Relaxed structures: Fm-3m Al(111) on P4/mmm TiAl(101)

14 cells of Al(111) on 7 of TiAl(101), with [21-3] along [12-1]; the film is strained by +1.3% and −0.2% in the plane and −0.3% along its normal. The learned potential PET-MAD placed the film on the substrate, for up to three pairs of terminations. DFT then relaxed up to 6 Å on each side of the interface, with the rest of the substrate held and the rest of the film rigid, and the same atoms of each slab alone.

The interface (Al119Ti35), relaxed in r2SCAN+rVV10:
154
Lattice="-5.6124 4.9365 0 -8.4186 -9.873 0 0 0 38.4" pbc="T T F"
Al -12.63 -3.885 7.657
Al -9.824 -3.885 7.657
Al -7.017 -3.885 7.657
Al -4.211 -3.885 7.657
Al -7.017 1.052 7.657
Al -4.211 1.052 7.657
Al -1.405 1.052 7.657
Ti -11.226 -6.367 7.779
Ti -8.42 -6.367 7.779
Ti -5.614 -6.367 7.779
Ti -8.42 -1.431 7.779
Ti -5.614 -1.431 7.779
Ti -2.808 -1.431 7.779
Ti -5.614 3.506 7.779
Al -9.821 -7.248 10.035
Al -7.015 -7.248 10.035
Al -9.821 -2.311 10.035
Al -7.015 -2.311 10.035
Al -4.208 -2.311 10.035
Al -7.015 2.625 10.035
Al -4.208 2.625 10.035
Ti -8.42 -9.717 10.059
Ti -11.226 -4.78 10.059
Ti -8.42 -4.78 10.059
Ti -5.614 -4.78 10.059
Ti -8.42 0.156 10.059
Ti -5.614 0.156 10.059
Ti -2.807 0.156 10.059
Ti -8.419 -8.127 12.347
Al -12.628 -5.659 12.347
Al -9.822 -5.659 12.347
Al -7.016 -5.659 12.347
Ti -11.225 -3.19 12.347
Ti -8.419 -3.19 12.347
Ti -5.612 -3.19 12.347
Ti -2.806 -3.19 12.347
Al -9.822 -0.722 12.347
Al -7.016 -0.722 12.347
Al -4.209 -0.722 12.347
Al -1.403 -0.722 12.347
Ti -5.612 1.746 12.347
Ti -2.806 1.746 12.347
Ti -11.226 -6.55 14.636
Ti -8.416 -6.559 14.649
Al -12.612 -4.076 14.645
Al -9.807 -4.08 14.646
Ti -8.432 -1.591 14.612
Ti -5.617 -1.601 14.644
Ti -5.609 -6.544 14.652
Al -7.027 -4.067 14.657
Al -4.244 -4.066 14.654
Ti -2.814 -1.646 14.673
Al -4.197 0.839 14.686
Al -1.395 0.827 14.659
Al -7.028 0.855 14.668
Ti -5.605 3.291 14.679
Al -9.841 -7.494 16.83
Al -7.042 -2.411 16.805
Al -7.006 -7.383 16.893
Al -9.807 -2.522 16.874
Ti -8.572 0.004 16.944
Al -6.999 2.443 16.923
Al -4.153 2.399 16.945
Ti -11.177 -4.955 16.961
Ti -8.411 -4.972 17.031
Ti -13.888 -4.937 16.964
Ti -5.664 -4.938 17.01
Al -4.285 -2.432 16.964
Ti -2.747 -0.139 17.018
Ti -5.684 0.058 16.993
Al -9.267 -7.132 19.329
Al -12.023 -6.167 19.312
Al -6.993 -5.66 19.335
Al -9.772 -4.386 19.306
Al -4.665 -3.821 19.303
Al -12.384 -3.565 19.262
Al -7.411 -2.969 19.296
Al -2.618 -2.059 19.313
Al -9.954 -1.523 19.299
Al -5.655 1.85 19.286
Al -5.065 -1.035 19.36
Al -0.691 -0.209 19.436
Al -7.586 -0.046 19.388
Al -3.094 0.989 19.376
Al -7.662 -7.076 21.603
Al -10.292 -5.968 21.612
Al -5.427 -5.307 21.623
Al -12.905 -4.944 21.634
Al -8.055 -4.279 21.625
Al -3.221 -3.569 21.622
Al -10.674 -3.155 21.577
Al -5.843 -2.512 21.582
Al -8.429 -1.458 21.621
Al -3.636 -0.711 21.634
Al -1.477 1.093 21.644
Al -4.092 2.124 21.615
Al -6.676 3.149 21.617
Al -6.228 0.324 21.657
Al -8.268 -8.604 23.918
Al -10.874 -7.546 23.918
Al -6.063 -6.841 23.918
Al -8.669 -5.783 23.918
Al -11.275 -4.726 23.918
Al -6.464 -4.02 23.918
Al -9.07 -2.962 23.918
Al -4.259 -2.257 23.918
Al -6.865 -1.2 23.918
Al -2.054 -0.494 23.918
Al -9.471 -0.142 23.918
Al -4.66 0.564 23.918
Al -7.266 1.621 23.918
Al -5.061 3.384 23.918
Al -9.27 -7.311 26.208
Al -11.876 -6.253 26.208
Al -7.065 -5.548 26.208
Al -9.671 -4.49 26.208
Al -4.861 -3.785 26.208
Al -12.277 -3.433 26.208
Al -7.466 -2.727 26.208
Al -2.656 -2.022 26.208
Al -10.072 -1.67 26.208
Al -5.261 -0.964 26.208
Al -0.451 -0.259 26.208
Al -7.867 0.093 26.208
Al -3.057 0.799 26.208
Al -5.662 1.856 26.208
Al -7.653 -7.075 28.495
Al -10.258 -6.018 28.495
Al -5.448 -5.312 28.495
Al -12.864 -4.96 28.495
Al -8.053 -4.255 28.495
Al -3.243 -3.549 28.495
Al -10.659 -3.197 28.495
Al -5.848 -2.491 28.495
Al -8.454 -1.434 28.495
Al -3.644 -0.729 28.495
Al -6.249 0.329 28.495
Al -1.439 1.035 28.495
Al -4.045 2.092 28.495
Al -6.65 3.15 28.495
Al -8.245 -8.604 30.806
Al -10.851 -7.546 30.806
Al -6.04 -6.841 30.806
Al -8.646 -5.783 30.806
Al -11.252 -4.726 30.806
Al -6.441 -4.02 30.806
Al -9.047 -2.963 30.806
Al -4.236 -2.257 30.806
Al -6.842 -1.2 30.806
Al -2.031 -0.494 30.806
Al -9.447 -0.142 30.806
Al -4.637 0.564 30.806
Al -7.243 1.621 30.806
Al -5.038 3.384 30.806

The strained slab of Fm-3m Al(111) alone (Al84), relaxed in r2SCAN+rVV10:
84
Lattice="-5.6124 4.9365 0 -8.4186 -9.873 0 0 0 25.6" pbc="T T F"
Al -9.278 -7.262 7.087
Al -11.884 -6.204 7.087
Al -7.073 -5.499 7.087
Al -9.679 -4.441 7.087
Al -4.868 -3.736 7.087
Al -12.285 -3.383 7.087
Al -7.474 -2.678 7.087
Al -2.663 -1.973 7.087
Al -10.08 -1.62 7.087
Al -5.269 -0.915 7.087
Al -0.459 -0.21 7.087
Al -7.875 0.143 7.087
Al -3.064 0.848 7.087
Al -5.67 1.906 7.087
Al -7.678 -7.039 9.375
Al -10.283 -5.981 9.375
Al -5.473 -5.276 9.375
Al -12.889 -4.923 9.375
Al -8.079 -4.218 9.375
Al -3.268 -3.513 9.375
Al -10.684 -3.16 9.375
Al -5.874 -2.455 9.375
Al -8.479 -1.397 9.375
Al -3.669 -0.692 9.375
Al -6.275 0.366 9.375
Al -1.464 1.071 9.375
Al -4.07 2.129 9.375
Al -6.676 3.187 9.375
Al -8.268 -8.57 11.655
Al -10.874 -7.512 11.655
Al -6.064 -6.807 11.655
Al -8.669 -5.749 11.655
Al -11.275 -4.691 11.655
Al -6.464 -3.986 11.655
Al -9.07 -2.928 11.655
Al -4.26 -2.223 11.655
Al -6.865 -1.165 11.655
Al -2.055 -0.46 11.655
Al -9.471 -0.107 11.655
Al -4.66 0.598 11.655
Al -7.266 1.656 11.655
Al -5.061 3.419 11.655
Al -9.271 -7.277 13.945
Al -11.876 -6.219 13.945
Al -7.066 -5.514 13.945
Al -9.672 -4.456 13.945
Al -4.861 -3.751 13.945
Al -12.277 -3.398 13.945
Al -7.467 -2.693 13.945
Al -2.656 -1.988 13.945
Al -10.072 -1.635 13.945
Al -5.262 -0.93 13.945
Al -0.451 -0.225 13.945
Al -7.868 0.128 13.945
Al -3.057 0.833 13.945
Al -5.663 1.891 13.945
Al -7.653 -7.041 16.232
Al -10.259 -5.983 16.232
Al -5.448 -5.278 16.232
Al -12.864 -4.925 16.232
Al -8.054 -4.22 16.232
Al -3.243 -3.515 16.232
Al -10.66 -3.162 16.232
Al -5.849 -2.457 16.232
Al -8.455 -1.399 16.232
Al -3.644 -0.694 16.232
Al -6.25 0.364 16.232
Al -1.439 1.069 16.232
Al -4.045 2.127 16.232
Al -6.651 3.184 16.232
Al -8.245 -8.57 18.543
Al -10.851 -7.512 18.543
Al -6.04 -6.807 18.543
Al -8.646 -5.749 18.543
Al -11.252 -4.691 18.543
Al -6.441 -3.986 18.543
Al -9.047 -2.928 18.543
Al -4.236 -2.223 18.543
Al -6.842 -1.165 18.543
Al -2.031 -0.46 18.543
Al -9.448 -0.107 18.543
Al -4.637 0.598 18.543
Al -7.243 1.656 18.543
Al -5.038 3.419 18.543
